Relaxed structures from a DFT study of one Ga atom on free-standing graphene with a four-atom hole (one C and its three neighbours)

They can include metastable forms and reference structures, such as a clean host or a free molecule. Learned potentials proposed many of the starting structures, and made any amorphous part.

A slab (C68Ga), relaxed in r2SCAN+rVV10:
69
Lattice="14.7285 0 0 -7.3642 12.7552 0 0 0 14" pbc="T T F"
C 2.099 1.165 5.93
C 12.621 1.172 5.932
C 4.801 1.37 5.934
C 7.363 1.397 5.935
C 9.926 1.369 5.935
C 3.491 1.991 5.93
C 11.233 1.992 5.931
C -0.851 2.053 5.928
C 0.847 2.052 5.931
C 6.087 2.089 5.93
C 8.634 2.09 5.931
C 3.605 3.447 5.926
C 11.12 3.449 5.928
C -1.162 3.482 5.926
C 1.161 3.483 5.923
C 6.116 3.512 5.923
C 8.61 3.513 5.924
C -2.416 4.19 5.934
C 2.411 4.19 5.931
C 4.868 4.2 5.923
C 7.362 4.232 5.921
C 9.856 4.2 5.925
C -0.001 4.27 5.941
C -2.447 5.632 5.94
C 2.445 5.63 5.937
C -0.001 5.676 5.949
C 4.905 5.653 5.925
C 7.363 5.676 5.921
C 9.822 5.653 5.928
C -1.231 6.363 5.949
C 1.228 6.364 5.947
C 3.679 6.361 5.934
C 6.144 6.408 5.923
C 8.581 6.41 5.925
C 11.046 6.361 5.937
C -3.697 7.801 5.944
C 3.695 7.798 5.941
C 6.167 7.885 5.927
C 8.561 7.884 5.929
C -4.928 8.554 5.938
C 4.926 8.553 5.936
C 7.363 8.701 5.928
C -4.917 9.987 5.941
C 4.918 9.983 5.94
C 7.363 10.336 5.931
C -3.654 10.595 5.949
C 3.654 10.594 5.948
C 5.997 10.943 5.934
C -5.993 10.957 5.934
C -3.751 11.994 5.944
C 3.748 11.996 5.944
C -5.131 12.444 5.935
C 5.118 12.453 5.935
C -2.524 12.715 5.944
C -0.002 12.732 5.948
C 2.518 12.717 5.944
C -1.229 7.78 5.958
C 1.23 7.78 5.956
C -2.459 8.485 5.955
C -0.001 8.486 5.963
C 2.457 8.483 5.953
C -2.446 9.9 5.958
C 0 9.91 5.965
C 2.448 9.899 5.956
C -1.225 10.615 5.961
C 1.224 10.615 5.96
C -1.25 12.029 5.952
C 1.248 12.031 5.952
Ga 0.024 2.768 8.079

A slab (C68Ga), relaxed in r2SCAN+rVV10:
69
Lattice="14.7285 0 0 -7.3642 12.7552 0 0 0 14" pbc="T T F"
C 7.367 0.001 5.936
C 2.083 1.202 5.928
C 12.648 1.231 5.929
C 4.806 1.391 5.932
C 7.368 1.415 5.935
C 9.926 1.393 5.933
C 3.499 2.021 5.931
C 11.245 2.023 5.931
C -0.873 2.088 5.925
C 0.874 2.082 5.926
C 6.092 2.112 5.934
C 8.643 2.112 5.933
C -1.162 3.504 5.921
C 1.166 3.497 5.925
C 3.608 3.465 5.931
C 6.118 3.533 5.933
C 8.615 3.535 5.931
C 11.13 3.467 5.926
C -2.402 4.208 5.921
C 2.408 4.205 5.929
C 4.875 4.223 5.933
C 9.86 4.225 5.927
C 0.004 4.286 5.921
C 7.369 4.256 5.932
C 2.446 5.649 5.93
C -2.442 5.652 5.918
C 0.004 5.678 5.921
C 4.91 5.673 5.934
C 7.369 5.696 5.931
C 9.824 5.673 5.923
C -3.675 6.383 5.919
C -1.229 6.38 5.918
C 1.235 6.378 5.926
C 3.684 6.381 5.934
C 6.149 6.432 5.932
C 8.587 6.432 5.926
C -3.69 7.815 5.918
C -1.23 7.792 5.921
C 1.23 7.792 5.93
C 3.699 7.815 5.936
C 6.17 7.903 5.933
C 8.566 7.905 5.926
C -2.453 8.501 5.919
C 0.003 8.505 5.927
C 2.455 8.502 5.936
C -4.921 8.576 5.921
C 4.929 8.565 5.937
C 7.374 8.729 5.931
C -2.444 9.916 5.923
C 0.001 9.922 5.931
C 2.436 9.91 5.943
C -4.91 9.999 5.922
C 4.917 10.001 5.928
C 7.393 10.348 5.929
C -3.65 10.615 5.923
C -1.225 10.635 5.928
C 1.226 10.632 5.937
C 3.654 10.613 5.944
C -5.99 10.97 5.925
C 5.998 10.989 5.934
C -3.755 12.013 5.927
C -1.252 12.05 5.932
C 3.756 12.013 5.929
C 1.252 12.051 5.938
C -5.133 12.459 5.927
C 5.149 12.457 5.931
C -2.52 12.739 5.931
C 2.516 12.745 5.938
Ga 4.966 11.343 8.082

A slab (C68Ga), relaxed in r2SCAN+rVV10:
69
Lattice="14.7285 0 0 -7.3642 12.7552 0 0 0 14" pbc="T T F"
C 2.086 1.21 5.946
C 12.616 1.193 6.012
C 4.79 1.381 6.009
C 7.348 1.404 6.019
C 9.908 1.38 6.018
C 3.483 2.013 5.99
C 11.213 2.007 6.012
C -0.895 2.07 6.007
C 0.843 2.068 6.035
C 6.071 2.099 6.008
C 8.619 2.099 6.013
C -1.179 3.486 6.027
C 3.589 3.461 6.009
C 6.099 3.523 6.002
C 8.594 3.523 6.004
C 11.105 3.456 6.009
C 2.386 4.198 6.036
C 4.852 4.213 6.008
C 7.345 4.243 6.001
C 9.839 4.21 6.004
C 12.304 4.194 6.02
C -0.016 4.275 6.043
C -2.462 5.639 6.024
C 2.427 5.643 6.044
C -0.018 5.672 6.046
C 4.889 5.665 6.019
C 7.346 5.686 6.003
C 9.805 5.663 6.006
C -1.248 6.368 6.038
C 3.662 6.371 6.036
C 6.127 6.418 6.013
C 8.564 6.42 6.004
C 11.031 6.37 6.015
C -3.713 7.807 6.023
C -1.245 7.785 6.044
C 3.677 7.806 6.044
C 6.148 7.895 6.018
C 8.544 7.894 6.009
C -2.473 8.492 6.037
C 4.908 8.563 6.034
C 9.783 8.562 6.019
C 7.344 8.711 6.011
C -2.458 9.906 6.045
C -4.933 9.995 6.025
C 4.897 9.99 6.036
C 7.336 10.337 6.01
C -3.67 10.605 6.041
C 3.637 10.603 6.046
C -6.014 10.957 6.004
C 5.977 10.954 6.02
C -1.265 12.037 6.044
C 1.234 12.04 6.044
C 3.737 12.005 6.036
C -5.157 12.446 6.039
C 5.105 12.458 6.021
C -2.537 12.724 6.037
C -0.016 12.742 6.036
C 2.502 12.727 6.034
C 1.144 3.502 6.051
C 1.213 6.37 6.053
C 1.214 7.786 6.058
C -0.016 8.494 6.056
C 2.439 8.491 6.057
C -0.014 9.915 6.058
C 2.431 9.908 6.056
C -1.242 10.622 6.053
C 1.208 10.623 6.057
C -3.761 11.997 6.052
Ga 1.117 0.569 8.054

A slab (C68Ga), relaxed in r2SCAN+rVV10:
69
Lattice="14.7285 0 0 -7.3642 12.7552 0 0 0 14" pbc="T T F"
Ga 7.395 11.521 5.95
C -2.452 8.507 7.945
C -2.441 9.918 7.943
C -4.903 10 7.934
C -3.652 10.618 7.94
C 7.366 0.004 7.963
C 2.084 1.22 7.982
C 12.641 1.221 7.982
C 4.803 1.396 7.971
C 7.366 1.419 7.97
C 9.927 1.397 7.972
C 3.495 2.027 7.978
C 11.236 2.028 7.975
C -0.869 2.092 7.979
C 0.871 2.089 7.981
C 6.09 2.115 7.974
C 8.641 2.117 7.973
C -1.161 3.504 7.971
C 1.164 3.506 7.978
C 3.605 3.47 7.983
C 6.117 3.538 7.981
C 8.614 3.538 7.977
C 11.127 3.472 7.972
C -2.403 4.212 7.968
C 2.406 4.21 7.981
C 4.872 4.227 7.984
C 9.859 4.228 7.973
C 0.004 4.291 7.972
C 7.366 4.26 7.982
C -2.442 5.653 7.962
C 0.002 5.684 7.968
C 2.446 5.655 7.98
C 4.906 5.676 7.987
C 7.366 5.699 7.988
C 9.825 5.676 7.971
C -3.676 6.385 7.961
C -1.228 6.384 7.96
C 1.234 6.385 7.972
C 3.681 6.385 7.984
C 6.146 6.433 7.992
C 8.586 6.435 7.981
C -3.689 7.819 7.95
C -1.226 7.797 7.953
C 1.232 7.798 7.968
C 3.694 7.819 7.978
C 6.165 7.903 7.995
C 8.567 7.903 7.982
C 0.003 8.509 7.959
C 2.457 8.507 7.97
C -4.92 8.577 7.953
C 4.925 8.577 7.977
C 7.367 8.718 8.006
C 0.003 9.928 7.957
C 2.446 9.921 7.966
C 4.907 10 7.958
C 7.364 10.329 8.05
C -1.224 10.638 7.951
C 1.228 10.639 7.962
C 3.658 10.619 7.963
C -5.99 10.984 7.951
C 5.999 10.976 7.965
C -3.755 12.016 7.955
C 3.759 12.02 7.969
C -1.25 12.054 7.955
C 1.253 12.055 7.963
C -5.128 12.473 7.982
C 5.127 12.484 7.989
C -2.52 12.744 7.957
C 2.523 12.745 7.967

A slab (C68Ga, net moment 1 μB), relaxed in r2SCAN+rVV10:
69
Lattice="14.7285 0 0 -7.3642 12.7552 0 0 0 14" pbc="T T F"
C 6.135 10.368 6.429
C 7.344 9.69 6.642
C 4.924 9.826 6.807
C 8.476 10.525 6.81
C 7.359 8.332 6.942
C 6.117 7.679 7.048
C 4.902 8.415 7.011
Ga 6.877 12.016 6.952
C 8.596 7.711 7.148
C -5.004 9.941 7.1
C 3.763 10.644 7.09
C 3.673 7.761 7.2
C 2.475 8.534 7.216
C 9.782 8.492 7.164
C 2.509 9.964 7.202
C 6.119 6.29 7.269
C 8.603 6.31 7.319
C 3.662 6.352 7.334
C -3.706 7.814 7.289
C -1.247 7.868 7.341
C 1.236 7.859 7.307
C -2.486 8.554 7.301
C -0.002 8.568 7.317
C -2.509 9.976 7.308
C 0.005 9.977 7.326
C -3.76 10.666 7.285
C 1.265 10.669 7.315
C 3.856 12.071 7.31
C 9.94 0.005 7.423
C 12.478 0.067 7.44
C 4.882 5.616 7.37
C 7.364 5.605 7.361
C 9.839 5.64 7.416
C -2.441 5.711 7.443
C 2.423 5.68 7.413
C -0.006 5.778 7.442
C -3.682 6.392 7.384
C 1.23 6.449 7.385
C -1.24 6.46 7.405
C -1.249 10.673 7.357
C -3.771 12.083 7.42
C -1.241 12.079 7.425
C 1.296 12.076 7.392
C 4.86 0.016 7.47
C 7.392 0.012 7.455
C 2.395 0.064 7.5
C 2.173 1.423 7.541
C 4.816 1.421 7.53
C 7.38 1.416 7.523
C 9.945 1.418 7.523
C 12.543 1.455 7.546
C 3.532 2.122 7.539
C 6.101 2.106 7.539
C 8.654 2.105 7.541
C 11.206 2.14 7.55
C 3.612 3.526 7.517
C 6.116 3.511 7.514
C 8.626 3.514 7.526
C 11.112 3.547 7.538
C -1.157 3.623 7.542
C 1.143 3.6 7.526
C 4.871 4.208 7.482
C 7.369 4.203 7.483
C 9.859 4.227 7.505
C -2.408 4.287 7.515
C 2.397 4.259 7.492
C -0.002 4.401 7.511
C -0.884 2.235 7.571
C 0.855 2.21 7.558
